Relaxed structures: InP/Hg0.3125Cd0.6875S0.9375Se0.0625 on InP(110)

Each layer is strained to the substrate's lattice, and an alloy is one quasirandom cell.

Bulk Hg0.3125Cd0.6875S0.9375Se0.0625, strained in its (110) plane (11 Cd, 5 Hg, 15 S and 1 Se atoms), relaxed in r2SCAN+rVV10:
32
Lattice="8.3226 0 0 0 11.77 0 0 0 8.3434" pbc="T T T"
S 2.08 4.414 1.043
S 6.241 4.44 1.022
Cd 0.007 5.886 1.046
Cd 4.153 5.886 1.047
S 2.1 10.283 1.044
Hg 0.011 11.751 1.041
Cd 4.158 11.755 1.039
S 6.231 10.291 1.058
S 0.024 1.469 3.121
S 4.133 1.455 3.106
Hg 6.236 2.91 3.073
Cd 2.084 2.958 3.126
S 0.01 7.37 3.113
S 4.154 7.369 3.113
Cd 2.081 8.835 3.119
Cd 6.244 8.815 3.127
Hg 0.002 -0.001 5.216
Hg 4.158 0.002 5.216
S 2.081 4.407 5.213
Se 6.241 4.432 5.235
Cd 0.066 5.945 5.21
Cd 4.095 5.945 5.209
S 2.08 10.271 5.213
S 6.242 10.281 5.204
S 0.016 1.475 7.308
S 4.145 1.462 7.322
Cd 2.085 2.953 7.302
S 0.026 7.359 7.316
S 4.132 7.357 7.315
Cd 2.079 8.845 7.31
Hg 6.24 8.816 7.305
Cd 6.238 2.887 7.362

A superlattice of the two layers (22 Cd, 10 Hg, 32 In, 32 P, 30 S and 2 Se atoms), relaxed in r2SCAN:
128
Lattice="8.3226 0 0 0 11.77 0 0 0 33.332" pbc="T T T"
P 2.081 4.475 1.018
P 6.241 4.482 1.044
P 2.08 10.353 1.036
In 0.033 0.046 1.114
In 4.128 0.045 1.112
In 0.002 5.912 1.085
In 4.158 5.912 1.086
P 6.242 10.421 1.109
P 0.001 1.594 3.126
P 4.16 1.593 3.126
In 2.081 3.069 3.124
In 6.241 3.069 3.138
P 0.003 7.459 3.111
P 4.158 7.46 3.111
In 2.081 8.937 3.134
In 6.242 8.921 3.157
In 0.002 0.109 5.2
In 4.159 0.11 5.203
P 2.081 4.525 5.215
P 6.242 4.526 5.224
In 0.001 5.995 5.2
In 4.16 5.995 5.2
P 2.081 10.406 5.215
P 6.242 10.409 5.223
P 0 1.583 7.278
P 4.161 1.581 7.283
In 2.081 3.053 7.291
In 6.242 3.052 7.295
P 0 7.468 7.281
P 4.161 7.468 7.28
In 2.081 8.937 7.294
In 6.242 8.937 7.3
In 0.001 0.109 9.352
In 4.161 0.108 9.361
P 2.081 4.525 9.371
P 6.242 4.527 9.369
In 0.001 5.996 9.361
In 4.161 5.996 9.358
P 2.08 10.409 9.371
P 6.243 10.41 9.377
P 0.001 1.583 11.425
P 4.161 1.579 11.439
In 6.24 3.051 11.443
P 0.001 7.465 11.44
P 4.161 7.468 11.434
In 2.083 3.053 11.451
In 2.081 8.938 11.451
In 6.242 8.937 11.457
In 0 0.096 13.49
In 4.162 0.117 13.525
P 2.085 4.531 13.531
P 6.239 4.534 13.516
In 0.001 6.003 13.529
In 4.162 6.01 13.522
P 2.085 10.407 13.537
P 6.239 10.406 13.544
P 8.322 1.596 15.537
In 6.211 2.995 15.533
In 2.081 8.848 15.549
P 4.164 1.526 15.632
In 2.113 2.991 15.551
P 0 7.419 15.624
P 4.162 7.418 15.623
In 6.243 8.852 15.563
Hg 0.002 0.077 17.451
Cd 0.007 5.876 17.623
Cd 4.155 5.882 17.629
Cd 4.165 11.722 17.611
S 2.082 4.342 17.697
S 6.241 4.36 17.658
S 2.074 10.224 17.672
S 6.253 10.219 17.694
S 0.03 1.319 19.742
Hg 6.248 2.752 19.698
Cd 2.074 8.735 19.742
S 4.129 1.329 19.753
Cd 2.074 2.822 19.771
S 0.011 7.255 19.77
S 4.15 7.266 19.769
Cd 6.248 8.705 19.761
S 2.082 4.288 21.843
Se 6.241 4.305 21.843
S 2.08 10.157 21.844
S 6.241 10.165 21.84
Cd 0.062 5.824 21.861
Cd 4.099 5.827 21.855
Hg 0 11.659 21.854
Hg 4.161 11.661 21.87
Cd 2.083 2.839 23.935
Cd 2.077 8.733 23.94
Hg 6.239 8.697 23.938
S 4.145 1.349 23.973
S 0.016 1.355 23.953
Cd 6.24 2.774 23.984
S 0.026 7.239 23.964
S 4.13 7.236 23.962
S 2.08 4.293 26.024
S 6.241 4.318 25.998
Cd 0.007 5.766 26.039
Cd 4.153 5.768 26.04
S 2.1 10.166 26.025
S 6.232 10.17 26.042
Hg 0.008 11.637 26.037
Cd 4.162 11.639 26.034
S 0.023 1.35 28.127
S 4.132 1.337 28.107
Cd 2.082 2.842 28.108
Hg 6.235 2.797 28.054
S 0.011 7.247 28.109
S 4.152 7.246 28.11
Cd 2.08 8.718 28.098
Cd 6.244 8.691 28.11
S 2.081 4.3 30.186
Se 6.241 4.304 30.225
Cd 0.056 5.828 30.21
Cd 4.105 5.83 30.212
S 2.08 10.147 30.196
S 6.242 10.136 30.197
Hg 4.172 11.627 30.194
Hg 8.31 11.626 30.202
S 0.015 1.389 32.304
S 4.146 1.387 32.299
Cd 2.082 2.941 32.341
S 0.002 7.3 32.299
S 4.159 7.301 32.3
Cd 6.241 2.871 32.436
Cd 2.08 8.816 32.37
Hg 6.241 8.924 32.508
